Relaxed point defects in LaVO4 (P21/c)

Each is one defect in a periodic cell, named by the atoms that it adds and removes. Nearby atoms may have rearranged, and its site needn't be the most stable one. Unless it was free, the lattice is the bulk crystal's, which may come from another functional.

Mo in place of one V atom (La12MoO48V11, charge -1, atomic moments summing to 1.8 μB), loosely relaxed in r2SCAN:
72
Lattice="-6.7238 7.2896 -0.0036 -1.8152 -7.2896 -6.8199 -4.9086 -7.2896 6.8163" pbc="T T T"
O -8.399 -1.14 -6.032
V -7.461 -2.454 -5.446
O -4.246 -7.306 -5.157
La -2.002 -6.154 -4.903
V -5.435 -6.111 -4.779
O -4.508 -4.795 -4.19
O -6.379 -2.023 -4.2
O -6.526 -6.532 -3.546
O -6.529 0.79 -3.492
O -8.784 -0.787 -3.302
O -4.222 -2.528 -2.683
O -8.992 -5.221 -2.602
O -2.25 -5.236 -2.612
O -4.138 -9.763 -2.532
V -3.113 -1.228 -2.207
V -9.859 -1.167 -2.038
La -6.497 -8.413 -1.909
La -6.488 -1.13 -1.877
O -6.73 -10.912 -1.766
O -4.338 0.032 -1.813
O -4.287 -7.209 -1.705
O -6.737 -3.58 -1.747
O -6.686 3.631 -1.741
La -4.485 -4.727 -1.53
La -4.454 2.437 -1.525
V -7.882 -4.812 -1.366
La -11.197 -4.722 -1.41
V -7.873 2.44 -1.36
O -1.968 -1.502 -0.891
O -6.892 -6.095 -0.823
O -8.786 -1.566 -0.769
O -6.958 1.12 -0.752
O -8.703 -8.861 -0.725
O -8.986 -11.714 -0.162
O -8.95 -4.417 -0.095
O -2.242 -4.379 -0.133
O -4.523 -2.83 0.098
O -4.559 4.398 0.14
O -11.246 -2.958 0.334
O -6.282 -8.174 0.587
O -11.394 -5.751 0.828
O -4.686 -5.607 0.814
O -6.546 -1.114 0.805
O -4.716 1.585 0.793
La -2.286 -2.459 1.411
V -5.599 -2.432 1.364
La -9.041 -2.501 1.528
La -9.095 -9.849 1.576
Mo -5.725 -9.547 1.61
O -6.862 -11.005 1.716
O -9.141 -7.342 1.728
O -6.75 -3.663 1.748
O -9.153 0.046 1.695
O -6.814 3.616 1.738
La -6.914 -6.141 1.876
La -6.951 1.134 1.924
V -10.313 -6.124 2.098
V -3.616 -6.037 2.082
O -9.356 -4.805 2.644
O -4.472 -2.024 2.585
O -9.427 2.576 2.667
O -11.007 -2.014 2.773
O -6.874 -8.512 3.173
O -4.733 -6.533 3.279
O -6.919 -0.765 3.569
O -7.112 -5.398 4.218
O -8.849 -2.587 4.271
V -7.986 -1.215 4.823
La -11.397 -1.148 4.963
O -9.176 0 5.162
V -6.045 -4.867 5.455
O -5.042 -6.112 6.083

Mo in place of one V atom (La12MoO48V11, atomic moments summing to 0.9 μB), loosely relaxed in r2SCAN:
72
Lattice="-6.7238 7.2896 -0.0036 -1.8152 -7.2896 -6.8199 -4.9086 -7.2896 6.8163" pbc="T T T"
O -8.383 -1.14 -6.042
V -7.429 -2.446 -5.458
O -4.241 -7.311 -5.159
La -2.025 -6.134 -4.91
V -5.421 -6.099 -4.788
O -4.492 -4.787 -4.184
O -6.329 -2.033 -4.211
O -6.517 -6.541 -3.562
O -6.49 0.782 -3.532
O -8.77 -0.764 -3.303
O -4.051 -9.813 -2.653
O -2.237 -5.264 -2.595
O -8.953 -5.249 -2.616
O -4.1 -2.529 -2.638
V -9.843 -1.208 -2.053
V -3.121 -1.224 -2.107
La -6.541 -8.426 -1.914
La -6.52 -1.137 -1.904
O -6.667 -10.915 -1.683
O -4.295 -7.276 -1.698
O -6.682 -3.619 -1.744
O -4.27 0.02 -1.749
O -6.69 3.646 -1.708
La -11.151 -4.751 -1.502
La -4.457 -4.797 -1.516
La -4.445 2.5 -1.535
V -7.847 -4.841 -1.372
V -7.858 2.425 -1.348
O -8.769 -8.9 -0.803
O -6.882 -6.145 -0.813
O -8.713 -1.598 -0.822
O -2.041 -1.607 -0.835
O -6.911 1.108 -0.775
O -8.964 -11.717 -0.134
O -8.921 -4.427 -0.113
O -2.217 -4.434 -0.101
O -4.481 -2.877 0.109
O -11.102 -2.74 0.078
O -4.528 4.415 0.122
O -6.599 -8.401 0.655
O -4.694 -5.689 0.798
O -11.434 -5.58 0.823
O -6.537 -1.158 0.787
O -4.694 1.6 0.775
Mo -5.585 -9.719 1.408
V -5.566 -2.462 1.352
La -9.053 -9.799 1.5
La -8.925 -2.496 1.506
La -2.263 -2.507 1.506
O -9.185 -7.298 1.635
O -6.726 -3.687 1.728
O -9.146 -0.02 1.661
O -6.77 3.618 1.74
O -6.894 -10.939 1.835
La -6.924 -6.173 1.867
La -6.919 1.131 1.889
V -10.32 -6.061 2.043
V -3.598 -6.1 2.05
O -9.327 -4.792 2.639
O -4.473 -2.057 2.605
O -9.385 2.503 2.644
O -11.078 -2.158 2.709
O -4.686 -6.572 3.271
O -6.932 -8.159 3.435
O -6.957 -0.774 3.514
O -7.1 -5.273 4.195
O -8.941 -2.54 4.214
V -8.037 -1.195 4.768
La -11.418 -1.152 4.94
O -9.212 0.023 5.15
V -6.033 -4.853 5.468
O -5.101 -6.171 6.053

Mo in place of one V atom (La24MoO96V23, charge +1), loosely relaxed in r2SCAN:
144
Lattice="-8.539 7.2896 -6.8235 -8.539 -7.2896 -6.8235 -3.0934 0 13.6363" pbc="T T T"
O -14.838 -2.024 -11.038
O -15.021 0.785 -10.362
O -12.621 -2.51 -9.448
V -11.671 -1.2 -8.869
La -15.08 -1.127 -8.728
O -12.84 0.016 -8.493
La -12.993 2.511 -8.34
O -10.566 -1.603 -7.62
O -15.44 1.147 -7.607
O -10.559 5.692 -7.619
O -10.76 -4.409 -6.919
O -10.759 2.881 -6.941
O -13.056 -2.862 -6.696
O -15.1 -1.127 -6.051
O -8.293 -1.053 -6.084
O -8.337 6.172 -6.051
O -13.223 1.615 -6.023
V -14.157 -2.432 -5.463
V -7.397 4.857 -5.462
Mo -7.379 -2.406 -5.417
La -10.928 -2.514 -5.307
La -10.811 4.786 -5.311
O -17.682 -0.004 -5.156
O -10.957 -0.021 -5.151
O -8.574 3.647 -5.076
O -8.594 -3.64 -5.032
La -8.733 -6.196 -4.922
La -15.452 1.146 -4.928
La -8.75 1.207 -4.907
V -12.126 1.201 -4.775
O -11.19 -4.778 -4.183
O -13.057 -2.029 -4.21
O -11.163 2.506 -4.195
O -6.227 -2.009 -4.147
O -13.212 0.773 -3.536
O -6.487 0.764 -3.509
O -8.735 -0.846 -3.377
O -15.492 -0.772 -3.302
O -8.765 6.513 -3.302
O -10.81 -2.52 -2.656
O -8.952 -5.253 -2.622
O -4.048 -2.512 -2.624
O -15.672 2.034 -2.613
O -8.946 2.022 -2.602
O -10.8 4.769 -2.643
V -16.573 -1.208 -2.059
V -9.839 -1.211 -2.114
V -9.858 6.081 -2.06
V -3.117 -1.191 -2.044
La -13.258 -1.135 -1.893
O -6.696 -3.611 -1.754
La -6.517 -1.104 -1.803
O -13.416 -3.631 -1.736
O -17.744 0.012 -1.678
O -10.997 0.018 -1.747
O -4.286 0.027 -1.659
O -13.407 3.664 -1.732
O -6.688 3.665 -1.732
La -11.183 -4.792 -1.52
La -11.174 2.509 -1.527
La -4.45 2.511 -1.513
V -7.856 -4.838 -1.371
V -14.573 2.444 -1.36
V -7.852 2.447 -1.351
O -15.476 -1.612 -0.807
O -8.769 -1.591 -0.831
O -13.623 1.131 -0.783
O -6.901 1.143 -0.752
O -8.757 5.684 -0.811
O -8.946 -4.405 -0.132
O -15.651 2.884 -0.116
O -8.941 2.881 -0.12
O -11.23 -2.868 0.093
O -4.517 -2.859 0.114
O -11.193 4.428 0.11
O -11.416 -5.675 0.798
O -13.259 -1.129 0.762
O -6.55 -1.127 0.785
O -11.399 1.609 0.772
O -4.689 1.617 0.809
V -12.313 -2.444 1.335
V -5.595 -2.439 1.366
V -12.272 4.85 1.352
La -15.715 -2.497 1.505
La -8.992 -2.499 1.494
La -8.981 4.799 1.509
O -15.878 0.011 1.647
O -13.483 -3.657 1.719
O -6.761 -3.658 1.735
O -9.142 -0.013 1.668
O -2.425 -0.022 1.681
O -13.427 3.618 1.742
O -6.77 3.633 1.737
La -13.628 1.135 1.88
La -6.912 1.143 1.915
V -10.311 -6.077 2.045
V -17.037 1.237 2.031
V -10.307 1.212 2.029
V -3.595 1.2 2.056
O -9.358 -4.766 2.624
O -11.21 -2.042 2.586
O -4.493 -2.041 2.613
O -16.086 2.544 2.619
O -9.361 2.517 2.622
O -11.188 5.273 2.602
O -11.386 -6.503 3.297
O -11.409 0.783 3.261
O -4.682 0.767 3.297
O -13.686 -0.771 3.514
O -6.96 -0.778 3.531
O -13.846 -5.22 4.211
O -8.997 -2.521 4.195
O -13.869 2.037 4.2
O -7.146 2.031 4.221
O -8.98 4.771 4.185
V -8.051 -1.207 4.77
La -11.468 -1.114 4.838
La -4.722 -1.139 4.927
La -11.432 6.155 4.921
O -9.227 0.007 5.141
O -2.486 0.012 5.14
O -11.598 3.668 5.073
O -11.575 -3.606 5.151
La -9.352 -4.822 5.257
La -9.367 2.503 5.307
V -12.769 2.45 5.448
V -12.761 -4.831 5.478
V -6.044 2.441 5.47
O -11.825 -6.154 6.046
O -6.955 -1.607 6.026
O -11.818 1.142 6.026
O -5.098 1.127 6.053
O -7.131 2.875 6.71
O -9.409 4.417 6.936
O -9.366 -2.887 6.953
O -9.614 -5.62 7.622
O -4.725 -1.152 7.606
O -9.606 1.617 7.637
La -7.009 -2.485 8.352
O -7.337 -0.018 8.497
La -5.096 1.151 8.721
V -8.502 1.205 8.882
O -7.548 2.513 9.464
O -5.133 -0.766 10.34

One O vacancy (La12O47V12, charge +2), loosely relaxed in r2SCAN:
71
Lattice="-6.7238 7.2896 -0.0036 -1.8152 -7.2896 -6.8199 -4.9086 -7.2896 6.8163" pbc="T T T"
O -8.472 -1.156 -5.985
V -7.427 -2.381 -5.369
O -4.328 -7.346 -5.141
La -2.208 -6.122 -4.952
V -5.472 -6.113 -4.749
O -4.48 -4.826 -4.167
O -6.319 -1.882 -4.144
O -6.532 -6.552 -3.5
O -8.663 -0.637 -3.156
O -4.063 -9.763 -2.673
O -2.191 -5.144 -2.658
O -4.107 -2.529 -2.634
O -8.915 -5.226 -2.484
V -3.136 -1.225 -2.054
V -9.813 -1.208 -2.019
La -6.513 -8.465 -1.906
La -6.488 -1.25 -1.783
O -6.725 -10.909 -1.737
O -4.301 -0.003 -1.694
O -4.25 -7.287 -1.6
La -11.318 -4.785 -1.622
O -6.736 -3.691 -1.575
O -6.68 3.701 -1.638
La -4.407 -4.805 -1.511
V -7.827 2.442 -1.381
La -4.477 2.505 -1.441
V -7.875 -4.906 -1.202
O -6.799 1.1 -1.075
O -8.745 -8.911 -0.754
O -6.913 -6.213 -0.768
O -8.782 -1.782 -0.764
O -2.064 -1.657 -0.795
O -8.957 -11.758 -0.062
O -2.158 -4.571 -0.055
O -4.542 -2.884 0.086
O -9.104 -4.752 0.156
O -11.209 -3.056 0.176
O -4.518 4.45 0.221
O -6.431 -8.431 0.73
O -4.634 -5.656 0.836
O -6.552 -1.154 0.826
O -4.768 1.601 0.838
O -11.54 -5.953 1.11
V -5.578 -9.78 1.368
V -5.622 -2.507 1.356
La -9.032 -9.785 1.545
V -9.913 -5.765 1.46
La -2.263 -2.535 1.493
La -8.991 -2.448 1.627
O -9.092 -0.019 1.642
O -6.811 -10.936 1.735
O -9.041 -7.204 1.671
O -6.823 -3.732 1.678
O -6.722 3.652 1.861
La -6.7 -6.248 1.988
V -3.499 -6.078 2.044
La -6.899 1.165 1.972
O -4.529 -2.147 2.616
O -11.224 -2.022 2.617
O -9.248 2.483 2.678
O -9.667 -4.776 2.806
O -4.548 -6.51 3.318
O -6.92 -8.094 3.545
O -6.99 -0.752 3.573
O -7.151 -5.251 4.218
O -9.033 -2.466 4.255
V -8.042 -1.18 4.841
La -11.429 -1.164 4.975
O -9.174 0.063 5.258
V -6.077 -4.84 5.479
O -5.068 -6.121 6.032

One O vacancy (La12O47V12, charge +1, atomic moments summing to 0.9 μB), loosely relaxed in r2SCAN:
71
Lattice="-6.7238 7.2896 -0.0036 -1.8152 -7.2896 -6.8199 -4.9086 -7.2896 6.8163" pbc="T T T"
O -8.47 -1.141 -6.003
V -7.425 -2.364 -5.392
O -4.351 -7.341 -5.134
La -2.219 -6.123 -4.958
V -5.489 -6.098 -4.75
O -4.496 -4.81 -4.189
O -6.306 -1.864 -4.177
O -6.541 -6.502 -3.477
O -8.663 -0.652 -3.179
O -4.064 -9.76 -2.68
O -2.207 -5.148 -2.668
O -4.088 -2.53 -2.638
O -9.023 -5.156 -2.519
V -3.127 -1.222 -2.061
V -9.808 -1.214 -2.03
La -6.528 -8.407 -1.86
La -6.482 -1.297 -1.797
O -6.726 -10.893 -1.727
O -4.294 -0.003 -1.698
O -6.681 3.701 -1.661
O -4.242 -7.291 -1.607
La -11.272 -4.778 -1.607
O -6.627 -3.671 -1.638
La -4.456 -4.807 -1.491
La -4.479 2.499 -1.47
V -7.828 2.437 -1.401
V -7.855 -4.895 -1.257
O -6.798 1.092 -1.127
O -8.782 -1.793 -0.776
O -2.058 -1.648 -0.795
O -8.756 -8.899 -0.736
O -6.839 -6.192 -0.687
O -8.963 -11.744 -0.08
O -2.126 -4.572 -0.054
O -9.139 -4.855 0.147
O -4.507 -2.879 0.131
O -11.195 -3.066 0.194
O -4.527 4.456 0.196
O -6.427 -8.455 0.75
O -4.607 -5.686 0.831
O -6.54 -1.14 0.838
O -4.791 1.608 0.842
O -11.576 -5.976 1.123
V -5.574 -9.8 1.383
V -5.608 -2.481 1.38
La -9.024 -9.787 1.544
V -9.93 -5.809 1.467
La -2.277 -2.541 1.492
La -8.992 -2.516 1.607
O -6.812 -10.949 1.748
O -9.043 -7.247 1.72
O -6.803 -3.713 1.704
O -9.095 -0.056 1.695
La -6.712 -6.235 1.936
O -6.721 3.678 1.852
La -6.939 1.198 2.034
V -3.51 -6.11 2.063
O -4.526 -2.102 2.643
O -11.218 -2.043 2.628
O -9.292 2.49 2.657
O -9.64 -4.771 2.797
O -4.579 -6.52 3.327
O -6.91 -8.091 3.54
O -6.967 -0.73 3.607
O -7.149 -5.242 4.207
O -9.003 -2.477 4.241
V -8.043 -1.179 4.846
La -11.434 -1.159 4.97
O -9.194 0.045 5.262
V -6.072 -4.831 5.469
O -5.087 -6.126 6.033

One La vacancy (La11O48V12, charge -3), loosely relaxed in r2SCAN:
71
Lattice="-6.7238 7.2896 -0.0036 -1.8152 -7.2896 -6.8199 -4.9086 -7.2896 6.8163" pbc="T T T"
V -7.426 -2.447 -5.481
O -4.479 -7.411 -5.15
V -5.48 -6.098 -4.795
O -6.329 -1.857 -4.285
O -4.701 -4.717 -4.113
O -6.626 -6.565 -3.594
O -8.768 -0.885 -3.295
O -6.156 0.921 -3.25
O -4.118 -2.487 -2.693
O -4.126 -9.8 -2.564
O -9.034 -5.308 -2.613
O -2.295 -5.166 -2.49
V -9.864 -1.187 -2.067
V -3.129 -1.228 -2.058
La -6.581 -1.08 -1.956
La -6.515 -8.401 -1.917
O -6.737 -3.595 -1.867
O -4.328 -7.229 -1.754
O -6.667 3.63 -1.696
O -6.723 -10.861 -1.64
La -4.465 -4.758 -1.587
La -4.493 2.422 -1.577
O -4.236 -0.023 -1.548
La -11.248 -4.832 -1.423
V -7.883 -4.818 -1.442
V -7.885 2.445 -1.3
O -8.742 -8.893 -0.788
O -6.927 -6.108 -0.826
O -2.055 -1.733 -0.839
O -8.784 -1.539 -0.774
O -7.008 1.067 -0.729
O -8.923 -4.318 -0.203
O -8.988 -11.816 -0.109
O -2.153 -4.405 0.025
O -4.5 -2.843 0.065
O -4.502 4.326 0.143
O -11.207 -2.966 0.191
O -6.645 5.972 0.627
O -6.277 -8.243 0.679
O -4.677 -5.598 0.749
O -11.223 -5.797 0.772
O -6.532 -1.132 0.786
O -4.764 1.602 0.761
V -5.568 -2.449 1.326
V -5.552 -9.642 1.384
La -9.057 -9.914 1.527
La -8.972 -2.506 1.496
La -2.193 -2.443 1.563
O -9.149 0.017 1.627
O -6.742 -3.672 1.655
O -6.814 -10.677 1.801
O -9.055 -7.376 1.751
La -6.903 -6.142 1.87
La -6.939 1.146 1.87
O -6.714 3.618 1.876
V -3.598 -6.048 2.002
V -10.238 -6.135 2.086
O -9.2 -4.804 2.483
O -4.51 -2.119 2.626
O -11.132 -2.015 2.635
O -9.425 2.535 2.685
O -4.71 -6.57 3.166
O -7.004 -0.831 3.496
O -6.921 -8.028 3.561
O -7.11 -5.201 4.179
O -8.952 -2.61 4.202
V -8.041 -1.268 4.768
La -11.467 -1.165 4.926
O -9.223 -0.057 5.106
V -6.039 -4.854 5.479
O -4.988 -6.151 5.806

One La vacancy (La11O48V12, charge -2, atomic moments summing to 0.8 μB), loosely relaxed in r2SCAN:
71
Lattice="-6.7238 7.2896 -0.0036 -1.8152 -7.2896 -6.8199 -4.9086 -7.2896 6.8163" pbc="T T T"
O -8.449 -1.295 -6.174
V -7.417 -2.425 -5.459
O -4.44 -7.396 -5.149
V -5.452 -6.095 -4.791
O -6.315 -1.836 -4.266
O -4.678 -4.711 -4.114
O -6.605 -6.559 -3.595
O -8.766 -0.877 -3.282
O -6.173 0.881 -3.27
O -4.12 -2.485 -2.69
O -4.131 -9.793 -2.576
O -9.027 -5.316 -2.618
O -2.269 -5.165 -2.485
V -9.874 -1.18 -2.065
V -3.151 -1.212 -2.077
La -6.524 -8.402 -1.925
O -6.747 -3.615 -1.851
La -6.615 -1.142 -1.907
O -6.728 -10.866 -1.67
O -4.335 -7.227 -1.746
O -6.658 3.645 -1.682
La -4.463 -4.771 -1.586
O -4.302 0.004 -1.619
La -11.248 -4.805 -1.487
La -4.476 2.48 -1.523
V -7.892 -4.841 -1.429
V -7.873 2.453 -1.285
O -8.746 -8.885 -0.79
O -6.925 -6.123 -0.817
O -2.08 -1.689 -0.845
O -8.801 -1.555 -0.771
O -6.984 1.073 -0.742
O -8.947 -4.358 -0.192
O -8.987 -11.797 -0.12
O -2.145 -4.4 0.038
O -4.515 -2.847 0.054
O -11.208 -2.998 0.19
O -4.494 4.348 0.157
O -6.309 -8.28 0.686
O -11.272 -5.826 0.784
O -4.672 -5.604 0.753
O -6.541 -1.143 0.784
O -4.734 1.598 0.754
V -5.571 -2.456 1.326
V -5.556 -9.672 1.383
La -9.042 -9.924 1.519
La -8.975 -2.492 1.497
La -2.192 -2.439 1.567
O -9.14 0.021 1.631
O -9.066 -7.366 1.717
O -6.751 -3.679 1.659
O -6.803 -10.723 1.809
La -6.875 -6.146 1.852
La -6.918 1.147 1.864
O -6.702 3.633 1.885
V -3.591 -6.051 2.007
V -10.223 -6.14 2.075
O -9.235 -4.803 2.49
O -4.507 -2.117 2.617
O -11.14 -2.022 2.632
O -9.422 2.535 2.692
O -4.707 -6.571 3.174
O -6.95 -8.023 3.54
O -6.992 -0.822 3.494
O -7.11 -5.23 4.183
O -8.953 -2.591 4.201
V -8.036 -1.249 4.762
La -11.454 -1.16 4.927
O -9.216 -0.035 5.105
V -6.037 -4.855 5.473
O -4.978 -6.143 5.828

One V vacancy (La12O48V11, charge -5), loosely relaxed in r2SCAN:
71
Lattice="-6.7238 7.2896 -0.0036 -1.8152 -7.2896 -6.8199 -4.9086 -7.2896 6.8163" pbc="T T T"
O -8.456 -1.191 -5.869
V -7.398 -2.473 -5.445
O -4.271 -7.315 -5.154
La -2.03 -6.099 -4.905
V -5.447 -6.122 -4.717
O -6.309 -2.064 -4.199
O -4.558 -4.818 -4.058
O -6.532 -6.637 -3.53
O -6.526 0.811 -3.536
O -8.719 -0.715 -3.036
O -10.442 -2.636 -2.922
O -8.902 -5.267 -2.636
O -2.285 -5.222 -2.574
O -4.071 -2.537 -2.584
V -3.154 -1.206 -2.008
V -9.854 -1.342 -1.869
La -6.579 -1.121 -1.907
O -6.701 -3.599 -1.767
O -6.716 3.617 -1.785
O -6.708 -10.996 -1.716
O -4.233 -7.282 -1.704
La -11.15 -4.598 -1.558
O -4.316 0.022 -1.628
La -4.476 -4.796 -1.509
La -4.455 2.542 -1.507
La -6.366 -8.532 -1.378
V -7.852 -4.823 -1.371
V -7.876 2.427 -1.356
O -8.797 -8.902 -0.817
O -6.813 -6.064 -0.803
O -2.016 -1.628 -0.812
O -6.927 1.118 -0.774
O -8.586 -1.611 -0.69
O -11.054 -2.435 -0.531
O -8.982 -4.442 -0.155
O -2.2 -4.421 -0.095
O -4.651 4.471 0.002
O -4.442 -2.93 0.134
O -11.371 -5.597 0.74
O -6.282 -1.028 0.747
O -6.786 -8.259 0.78
O -4.632 -5.734 0.778
O -4.699 1.64 0.836
V -5.546 -2.461 1.374
O -6.97 -11.266 1.524
La -9.561 -2.477 1.462
La -2.22 -2.487 1.519
La -8.511 -9.771 1.552
O -6.713 -3.683 1.64
O -9.192 -7.234 1.702
O -9.121 0.008 1.657
O -6.718 3.545 1.717
La -6.881 -6.249 1.835
La -6.884 1.063 1.883
V -10.346 -6.024 2.045
V -3.579 -6.094 2.075
O -4.447 -2.163 2.65
O -9.342 2.503 2.607
O -9.445 -4.71 2.677
O -11.153 -1.799 2.692
O -4.7 -6.39 3.325
O -7.023 -0.8 3.44
O -7.05 -8.061 3.523
O -7.173 -5.286 4.204
O -8.996 -2.539 4.224
La -11.389 -1.209 4.737
V -8.04 -1.204 4.725
O -9.19 0.054 5.063
V -6.106 -4.897 5.489
O -5.279 -6.266 6.082
O -7.283 -4.388 6.62

One V vacancy (La12O48V11, charge -4, atomic moments summing to 0.8 μB), relaxed in r2SCAN:
71
Lattice="-6.7238 7.2896 -0.0036 -1.8152 -7.2896 -6.8199 -4.9086 -7.2896 6.8163" pbc="T T T"
O -8.414 -1.172 -5.878
V -7.383 -2.473 -5.454
O -4.264 -7.312 -5.149
La -2.005 -6.107 -4.905
V -5.439 -6.12 -4.713
O -6.287 -2.089 -4.2
O -4.559 -4.806 -4.062
O -6.476 0.76 -3.563
O -6.513 -6.633 -3.504
O -8.705 -0.728 -3.037
O -10.486 -2.602 -2.933
O -8.914 -5.267 -2.629
O -2.27 -5.229 -2.583
O -4.066 -2.535 -2.58
V -3.147 -1.196 -2.009
V -9.858 -1.336 -1.879
La -6.577 -1.145 -1.896
O -6.711 3.63 -1.792
O -6.726 -10.991 -1.736
O -4.255 -7.285 -1.728
O -6.682 -3.654 -1.731
La -6.392 -8.56 -1.642
La -11.157 -4.592 -1.562
O -4.318 0.013 -1.606
La -4.465 -4.804 -1.49
La -4.475 2.528 -1.504
V -7.86 -4.864 -1.351
V -7.868 2.432 -1.361
O -8.743 -8.903 -0.797
O -6.901 -6.162 -0.754
O -2.001 -1.629 -0.819
O -6.905 1.129 -0.796
O -8.611 -1.607 -0.683
O -4.381 -9.718 -0.543
O -8.988 -4.43 -0.156
O -2.207 -4.43 -0.102
O -4.608 4.46 0.011
O -4.435 -2.932 0.174
O -11.364 -5.598 0.744
O -6.711 -8.345 0.784
O -4.661 -5.731 0.797
O -6.263 -1.015 0.763
O -4.7 1.636 0.853
La -9.633 -2.466 1.432
V -5.538 -2.438 1.4
O -7.012 -11.263 1.512
La -2.205 -2.488 1.509
La -8.64 -9.871 1.551
O -9.121 -7.239 1.637
O -6.716 -3.652 1.673
O -9.123 0 1.697
O -6.72 3.556 1.7
La -6.887 -6.13 1.909
La -6.893 1.076 1.896
V -10.307 -6.058 2.015
V -3.582 -6.088 2.083
O -9.405 -4.742 2.646
O -11.254 -1.73 2.63
O -9.337 2.513 2.585
O -4.457 -2.127 2.698
O -4.688 -6.337 3.361
O -7.051 -8.005 3.532
O -6.967 -0.785 3.51
O -7.178 -5.271 4.209
O -9.01 -2.509 4.194
La -11.399 -1.184 4.721
V -8.03 -1.205 4.758
O -9.169 0.053 5.092
V -6.106 -4.894 5.501
O -5.269 -6.254 6.083
O -7.303 -4.416 6.625

One V vacancy (La12O48V11, charge -6, atomic moments summing to 0.9 μB), loosely relaxed in r2SCAN:
71
Lattice="-6.7238 7.2896 -0.0036 -1.8152 -7.2896 -6.8199 -4.9086 -7.2896 6.8163" pbc="T T T"
O -8.407 -1.146 -5.883
V -7.384 -2.452 -5.477
O -4.285 -7.348 -5.15
La -2.056 -6.099 -4.9
V -5.442 -6.131 -4.716
O -6.274 -2.073 -4.232
O -4.524 -4.841 -4.069
O -6.539 0.812 -3.558
O -6.513 -6.631 -3.512
O -8.704 -0.715 -3.039
O -10.393 -2.648 -2.935
O -8.867 -5.261 -2.63
O -2.297 -5.223 -2.558
O -4.102 -2.558 -2.529
V -3.163 -1.235 -1.98
V -9.849 -1.356 -1.876
La -6.566 -1.12 -1.929
O -6.746 3.662 -1.82
O -6.751 -10.984 -1.703
O -4.242 -7.308 -1.742
O -6.68 -3.592 -1.739
La -11.167 -4.602 -1.627
O -4.314 0.005 -1.609
La -4.489 2.541 -1.514
La -6.41 -8.525 -1.383
La -4.489 -4.857 -1.412
V -7.857 -4.8 -1.35
V -7.869 2.445 -1.366
O -8.841 -8.916 -0.795
O -6.853 -6.072 -0.798
O -2.025 -1.654 -0.784
O -6.868 1.157 -0.823
O -8.564 -1.612 -0.712
O -11.053 -2.426 -0.558
O -9.009 -4.417 -0.16
O -2.187 -4.463 -0.073
O -4.66 4.479 -0.043
O -4.428 -2.986 0.214
O -11.397 -5.639 0.702
O -6.205 -1.002 0.744
O -6.818 -8.282 0.768
O -4.695 -5.854 0.76
O -4.685 1.654 0.837
La -9.517 -2.426 1.432
V -5.544 -2.444 1.417
O -6.962 -11.255 1.574
La -8.518 -9.778 1.564
La -2.246 -2.577 1.553
O -8.98 -0.011 1.587
O -9.202 -7.234 1.71
O -6.773 -3.609 1.661
O -6.707 3.57 1.69
La -6.814 -6.267 1.85
La -6.921 1.088 1.896
V -10.361 -6.023 2.014
V -3.562 -6.188 2.105
O -9.494 -4.685 2.637
O -11.109 -1.622 2.639
O -4.455 -2.18 2.714
O -9.251 2.443 2.667
O -4.787 -6.259 3.399
O -7.073 -8.102 3.531
O -6.937 -0.802 3.495
O -7.254 -5.292 4.207
O -8.962 -2.546 4.162
V -8.034 -1.212 4.713
La -11.415 -1.11 4.7
O -9.187 0.06 5.016
V -6.136 -4.906 5.46
O -5.323 -6.259 6.106
O -7.282 -4.38 6.61

One interstitial O atom (La12O49V12, charge -2), loosely relaxed in r2SCAN:
73
Lattice="-6.7238 7.2896 -0.0036 -1.8152 -7.2896 -6.8199 -4.9086 -7.2896 6.8163" pbc="T T T"
O -8.565 -1.256 -5.881
O -5.987 -4.096 -5.596
V -7.385 -2.533 -5.552
La -4.138 -2.641 -5.21
O -4.27 -7.18 -5.139
La -2.075 -6.122 -4.903
V -5.451 -5.895 -4.835
O -6.428 -1.904 -4.273
O -4.152 -4.837 -4.102
O -6.396 -6.259 -3.463
O -6.495 0.816 -3.502
O -8.773 -0.679 -3.22
O -8.957 -5.212 -2.651
O -4.066 -9.777 -2.641
O -2.184 -5.261 -2.582
O -4.156 -2.475 -2.63
V -3.147 -1.168 -2.114
V -9.851 -1.189 -2.019
La -6.509 -8.411 -1.895
La -6.536 -1.105 -1.93
O -6.632 -10.959 -1.795
O -6.672 -3.609 -1.775
O -4.291 0.075 -1.787
O -6.642 3.592 -1.713
O -4.302 -7.278 -1.598
La -4.445 -4.791 -1.575
La -11.139 -4.799 -1.524
V -7.832 -4.837 -1.413
V -7.863 2.437 -1.317
La -4.389 2.554 -1.165
O -8.703 -8.972 -0.767
O -6.934 -6.165 -0.786
O -8.745 -1.641 -0.8
O -2.053 -1.552 -0.849
O -7.038 1.063 -0.703
O -8.909 -4.389 -0.18
O -2.287 -4.339 -0.157
O -8.762 -11.772 -0.096
O -4.537 -2.833 0.086
O -11.175 -2.909 0.15
O -6.381 -8.358 0.724
O -4.801 0.97 0.717
O -11.387 -5.732 0.772
O -4.691 -5.673 0.795
O -6.679 -1.239 0.841
V -5.531 -9.699 1.379
V -5.583 -2.454 1.369
La -8.946 -2.534 1.523
La -2.22 -2.423 1.479
O -6.809 3.54 1.575
O -6.7 -10.907 1.748
O -9.164 -7.362 1.682
O -9.154 -0.011 1.693
O -6.686 -3.718 1.783
La -6.948 -6.174 1.888
La -6.896 1.081 1.894
V -10.308 -6.119 2.05
V -3.611 -6.078 2.061
O -9.3 -4.814 2.511
O -11.161 -2.034 2.646
O -4.484 -1.969 2.596
O -9.416 2.543 2.633
O -4.699 -6.529 3.295
O -6.994 -8.118 3.424
O -6.829 -0.725 3.635
O -8.8 -2.574 4.077
O -7.143 -5.304 4.249
V -7.977 -1.249 4.796
La -11.347 -1.2 5.021
O -9.127 0.025 5.054
V -5.955 -4.915 5.413
O -5.001 -6.219 6.011
O -9.694 -2.317 6.508
